Relaxed structures: amorphous Fe70Co18B12

A learned potential made each cell by melting and quenching, and DFT then relaxed it at 0 K.

A cell of the glass, with its volume free (12 B, 18 Co and 70 Fe atoms), relaxed in r2SCAN:
100
Lattice="10.3255 0 0 0 10.3255 0 0 0 10.3255" pbc="T T T"
Fe 5.156 7.193 0.038
Co 3.326 4.505 0.439
Fe 1.034 9.245 0.447
Co 9.486 7.51 0.6
Fe 5.874 9.508 0.663
Co 8.514 9.854 0.751
Fe 1.327 3.158 0.88
Fe 7.038 5.776 0.902
Co 2.879 6.769 0.931
Fe 5.638 3.305 1.073
Fe 0.542 5.482 1.115
Fe 2.158 0.864 1.238
Fe 8.561 3.658 1.303
Co 4.621 0.962 1.391
Fe 7.145 1.409 1.424
Fe 9.907 1.363 1.698
Fe 3.349 9.008 1.73
Fe 4.775 5.464 2.046
Fe 7.638 8.131 1.976
B 9.817 9.049 2.008
Fe 3.531 2.848 2.203
Co 1.084 7.579 2.307
Co 5.258 7.802 2.438
Fe 8.873 6.047 2.713
Fe 10.235 3.796 2.884
Fe 2.258 4.685 2.894
B 6.687 6.45 2.908
Fe 6.749 4.32 3.134
Co 0.944 10.018 3.072
Co 6.055 10.089 3.056
Fe 1.502 2.142 3.202
Co 3.257 0.525 3.344
Fe 3.252 6.907 3.442
Co 8.643 10.168 3.411
Fe 5.376 2.01 3.527
Fe 7.973 2.132 3.473
Fe 9.754 8.152 3.965
Fe 4.571 4.225 4.146
Fe 0.693 6.04 4.117
Fe 7.244 8.146 4.307
B 7.41 6.003 4.418
Fe 10.069 1.551 4.545
Co 8.721 4.241 4.521
Co 5.348 6.409 4.589
Fe 2.153 8.598 4.671
Fe 4.886 8.76 4.756
Fe 2.841 2.703 4.984
B 6.596 2.902 4.972
B 0.037 9.816 4.997
Fe 6.768 0.63 5.195
Fe 4.29 0.657 5.348
Fe 0.668 3.87 5.299
Fe 2.697 5.461 5.335
Fe 1.776 0.537 5.521
Fe 9.115 6.443 5.535
B 3.737 7.287 5.636
Fe 6.82 4.705 5.828
Fe 8.461 2.353 5.974
Fe 8.562 9.273 6.019
Co 4.763 2.948 6.164
Fe 7 7.073 6.448
Fe 0.455 8.245 6.49
B 6.217 9.364 6.571
Fe 4.725 5.325 6.676
Fe 3.467 9.284 6.88
Fe 10.115 0.597 7.072
Fe 0.504 5.641 7.099
Fe 2.453 6.968 7.231
Co 0.456 2.848 7.349
Fe 6.704 2.911 7.396
Fe 2.65 4.03 7.361
Fe 8.709 4.532 7.402
Fe 5.029 1.009 7.532
Fe 4.987 7.552 7.52
Fe 7.541 0.609 7.589
Fe 2.623 1.501 7.598
B 7.434 8.828 7.822
Fe 8.915 7.166 7.896
B 8.76 2.454 7.983
Co 1.544 9.529 8.195
Fe 6.529 5.68 8.479
Fe 4.882 3.589 8.719
Co 5.565 9.396 8.657
Fe 9.43 9.333 8.82
Fe 3.819 5.78 8.899
B 1.676 2.985 9.005
Fe 0.749 7.284 9.124
Co 1.482 5.003 9.219
Fe 3.167 8.111 9.313
B 7.401 9.924 9.385
Fe 0.878 1.121 9.499
Fe 9.941 3.373 9.534
Fe 3.541 0.014 9.634
Fe 6.003 1.399 9.649
Fe 7.32 3.642 9.625
Fe 8.638 1.352 9.663
Fe 9.011 5.572 9.738
Fe 7.396 7.812 9.695
Fe 3.395 2.291 9.95
B 5.376 5.017 10.205

A cell of the glass, with its volume free (12 B, 18 Co and 70 Fe atoms), relaxed in r2SCAN:
100
Lattice="10.3363 0 0 0 10.3363 0 0 0 10.3363" pbc="T T T"
Fe 4.193 5.57 0.305
Fe 6.71 9.459 0.441
Co 10.292 7.401 0.531
B 8.211 7.71 0.496
Fe 0.478 10.081 0.535
Fe 0.45 2.451 0.732
Fe 6.355 6.783 0.79
Fe 8.604 0.958 1.011
Co 4.768 3.32 0.977
Fe 8.752 3.731 1.384
Fe 4.539 8.163 1.495
Fe 2.398 6.869 1.553
Fe 2.625 1.773 1.727
Co 4.797 0.603 1.836
Fe 0.308 5.467 1.846
Fe 8.891 9.074 1.801
Fe 6.75 1.992 1.962
Fe 2.569 4.245 1.957
Fe 6.604 4.637 2.038
Fe 2.59 9.597 2.007
Fe 8.53 6.548 2.313
B 9.112 2.213 2.648
Co 4.465 5.669 2.665
Fe 6.556 9.455 2.717
Fe 0.35 0.626 2.776
Fe 0.605 8.094 2.778
Co 0.593 3.281 2.921
Fe 6.356 7.147 3.186
Fe 4.719 2.885 3.326
Fe 8.285 0.503 3.516
B 3.6 0.86 3.479
Fe 2.91 7.378 3.711
Co 7.372 2.889 3.948
Fe 9.096 4.55 3.873
Fe 4.422 9.243 3.895
Fe 1.385 5.481 3.989
B 9.845 6.517 3.974
Fe 8.811 8.391 4.03
Fe 2.292 2.457 4.238
Fe 5.793 0.91 4.266
Co 6.184 4.812 4.365
Fe 1.952 9.982 4.399
Fe 9.828 2.107 4.641
Co 3.62 4.486 4.677
Fe 4.953 6.944 4.992
Fe 7.749 6.394 5.094
Fe 0.757 7.768 5.148
Co 7.001 9.155 5.191
Fe 9.799 10.102 5.468
Fe 3.806 1.061 5.562
Fe 7.679 1.266 5.683
Fe 0.723 3.758 5.879
Fe 2.981 8.373 5.877
Fe 5.569 2.863 6.033
Fe 8.053 3.776 6.082
Co 9.992 5.872 6.11
Fe 2.557 5.953 6.107
Fe 1.547 1.264 6.377
B 1.232 9.403 6.384
Fe 4.927 9.39 6.356
B 5.862 0.816 6.621
Fe 5.394 5.152 6.598
Fe 9.044 8.079 6.798
Fe 9.555 1.851 6.949
Fe 3.111 3.428 6.856
B 4.329 6.962 6.897
Fe 6.364 7.61 6.9
Co 8.091 10.097 7.433
Fe 7.874 5.828 7.484
Co 1.378 7.653 7.617
Fe 2.819 9.822 7.748
B 6.773 4.054 7.841
Co 1.21 4.998 7.832
Fe 4.27 1.388 8.025
Fe 7.057 1.991 7.964
Co 0.393 10.135 8.077
Fe 1.003 2.701 8.303
Fe 9.007 3.888 8.346
Co 3.531 5.527 8.252
Fe 5.932 9.816 8.431
Fe 9.866 6.573 8.628
Fe 3.9 7.845 8.645
Fe 4.935 3.551 8.75
Fe 5.913 5.873 8.903
Fe 7.419 7.761 8.954
Fe 9.332 1.517 9.226
B 0.402 8.444 9.215
B 7.599 0.432 9.397
Fe 2.131 1.012 9.591
Co 8.976 9.286 9.632
Fe 1.864 6.283 9.727
Fe 2.643 3.594 9.787
B 5.463 8.19 9.824
Co 0.212 4.559 10.019
Co 2.191 8.723 10.027
Fe 5.97 1.442 10.092
Fe 6.989 3.632 10.063
Fe 4.16 9.998 10.115
B 3.934 1.865 10.177
Fe 8.357 5.64 10.29

A cell of the glass, with its volume free (12 B, 18 Co and 70 Fe atoms), relaxed in r2SCAN:
100
Lattice="10.3423 0 0 0 10.3423 0 0 0 10.3423" pbc="T T T"
Fe 9.998 1.41 0.132
Fe 8.08 5.011 0.148
Fe 4.942 1.454 0.22
Co 9.818 8.857 0.324
Fe 7.569 1.126 0.437
Fe 0.057 3.84 0.605
B 2.593 6.596 0.635
B 8.518 3.032 0.814
Fe 7.568 8.774 0.81
Fe 0.379 6.371 0.937
B 8.779 7.006 0.86
Fe 1.537 0.222 0.958
B 6.101 4.761 1.033
Fe 3.743 9.705 1.074
Fe 2.24 4.733 1.253
Fe 5.38 8.149 1.446
Fe 4.524 5.97 1.501
Fe 4.356 3.458 1.613
Fe 1.644 2.479 1.837
Fe 7.012 6.525 1.772
Fe 5.947 0.203 2.043
Fe 6.778 2.883 1.966
Fe 9.074 10.294 2.078
Fe 2.933 7.604 2.338
Fe 0.728 8.761 2.417
Fe 3.669 1.249 2.545
Fe 9.375 2.368 2.548
Fe 8.827 4.827 2.488
B 2.507 9.871 2.789
Fe 9.126 7.444 2.895
Co 0.821 4.172 3.184
Co 6.1 4.828 3.17
Fe 7.044 8.77 3.27
Fe 3.355 5.212 3.378
Co 1.017 6.483 3.364
Fe 0.988 0.891 3.503
Co 7.525 1.049 3.527
Fe 4.365 9.177 3.53
B 7.563 6.278 3.764
Co 2.888 2.98 3.896
Fe 5.378 6.953 4
Fe 5.316 2.769 4.122
Co 9.502 9.495 4.202
Fe 7.739 3.305 4.476
B 9.814 3.509 4.469
Co 1.922 8.964 4.472
Fe 9.474 5.577 4.722
Fe 5.551 0.421 4.822
Fe 9.446 1.489 4.899
Fe 3.031 0.71 5.008
B 7.527 9.819 5.015
Fe 2.849 6.964 5.101
B 6.022 8.725 5.084
Co 1.809 4.755 5.319
Fe 7.891 7.698 5.314
Fe 4.45 5.042 5.47
Fe 0.174 7.766 5.451
Fe 6.984 5.236 5.603
Fe 1.16 2.501 5.675
Fe 4.177 8.79 5.958
Fe 7.362 1.252 6.102
Fe 3.683 2.832 6.113
Fe 0.822 10.312 6.064
Co 9.004 9.675 6.548
Fe 6.013 3.034 6.595
Fe 9.737 3.967 6.62
Co 1.029 6.208 6.896
Fe 8.953 6.36 6.976
Fe 6.622 9.456 7.016
B 7.984 2.905 7.134
Co 4.691 0.585 7.172
Fe 6.275 6.972 7.153
Fe 2.133 8.613 7.328
Fe 9.56 1.401 7.447
Fe 2.301 1.337 7.48
Fe 3.589 6.582 7.471
B 8.148 8.149 7.522
Fe 2.427 4.237 7.649
Fe 5.1 4.79 7.746
Fe 7.518 4.839 8.068
Co 4.744 8.547 8.137
Fe 10.307 7.921 8.401
Fe 6.762 1.409 8.472
Fe 4.297 2.55 8.495
Fe 0.651 2.82 8.57
Fe 0.728 10.288 8.803
Fe 10.038 5.186 8.855
Fe 8.413 9.847 8.924
Fe 8.66 2.976 9.103
Fe 1.813 6.332 9.138
Fe 3.341 10.277 9.115
Co 8.073 7.18 9.284
B 1.634 4.27 9.643
Fe 3.74 4.879 9.728
Fe 5.854 6.303 9.664
Fe 6.206 3.478 9.75
Co 5.855 9.714 9.787
Co 2.46 2.273 9.986
Co 3.909 7.654 9.956
Co 1.735 8.458 10.24

A cell of the glass, with its volume free (12 B, 18 Co and 70 Fe atoms), relaxed in r2SCAN:
100
Lattice="10.3274 0 0 0 10.3274 0 0 0 10.3274" pbc="T T T"
B 5.539 8.799 0.139
Fe 0.008 2.172 0.201
B 8.968 4.095 0.289
Fe 4.661 5.669 0.391
Co 3.567 8.075 0.744
Fe 0.871 8.264 0.754
Fe 4.157 1.647 0.9
Fe 7.034 4.92 0.909
Fe 9.397 6.176 0.892
Fe 2.096 0.105 1.034
Fe 7.343 9.545 1.139
Co 9.722 10.244 1.147
Fe 0.755 4.469 1.186
Fe 8.042 2.016 1.324
B 2.833 4.942 1.393
B 7.884 7.523 1.487
Fe 5.87 7.433 1.745
Fe 4.806 9.878 1.919
Fe 2.291 2.717 1.994
Fe 4.584 3.825 1.983
Co 1.45 6.625 2.233
Fe 9.003 4.007 2.288
Co 0.239 1.724 2.502
Co 3.903 6.381 2.543
B 5.754 5.503 2.587
Co 6.446 1.091 2.709
Co 2.727 8.638 2.844
Fe 9.421 7.848 2.856
B 9.984 5.669 2.996
Fe 0.662 9.604 3.016
Fe 6.749 3.656 3.091
Fe 7.73 6.114 3.064
Fe 8.693 0.204 3.224
B 4.676 8.213 3.184
Fe 2.724 0.67 3.398
Fe 2.382 4.877 3.413
Fe 7.023 8.73 3.497
Fe 0.511 3.738 3.818
Fe 4.683 1.986 3.879
Fe 8.737 2.422 4.078
Fe 4.591 4.676 4.309
Fe 5.741 7.031 4.525
Co 2.574 2.837 4.692
Fe 0.666 6.713 4.663
Fe 3.247 7.171 4.722
Fe 4.647 9.59 4.723
Fe 0.664 1.105 4.762
Fe 8.873 4.721 4.779
Fe 6.861 0.382 4.994
Fe 1.77 9.151 5.058
Fe 9.469 9.194 5.104
Fe 6.669 2.719 5.298
Fe 8.337 7.077 5.322
Co 6.633 5.054 5.398
Fe 2.293 4.852 5.843
Fe 3.19 0.859 5.901
B 5.225 1.29 5.92
Fe 8.913 1.154 6.003
Fe 0.365 3.172 6.146
Fe 4.422 3.265 6.233
Co 6.924 8.76 6.218
B 4.986 8.047 6.31
Co 4.427 5.97 6.367
B 8.051 5.534 6.788
Fe 10.174 5.608 6.826
Fe 8.483 3.5 6.924
Co 0.421 8.157 6.922
Fe 3.157 8.814 6.874
Co 0.996 0.196 7.025
Fe 5.111 10.043 7.295
Co 2.291 2.551 7.36
Fe 2.265 6.698 7.388
Fe 6.389 6.699 7.373
Fe 6.908 1.427 7.524
Fe 8.872 9.69 7.539
Fe 6.291 4.106 7.584
Co 8.576 7.403 7.805
B 2.926 0.311 7.929
Fe 9.906 1.782 8.11
Co 1.797 4.64 8.215
Fe 4.432 1.905 8.342
Fe 4.105 4.833 8.327
Fe 4.508 7.491 8.733
Co 6.722 9.158 8.751
Fe 10.175 4.088 8.941
Fe 8.123 5.297 8.907
Fe 2.124 8.594 9.005
Fe 0.249 6.733 9.057
B 5.998 5.453 9.178
Fe 7.932 2.862 9.318
Fe 0.342 10.051 9.322
Co 2.056 1.454 9.437
Fe 8.402 0.539 9.598
Fe 4.018 9.973 9.595
Fe 5.63 3.36 9.944
Fe 6.064 0.802 10.047
Fe 2.4 6.228 10.045
Fe 6.864 7.152 9.971
Fe 8.917 8.365 10.009
Fe 2.976 3.574 10.086
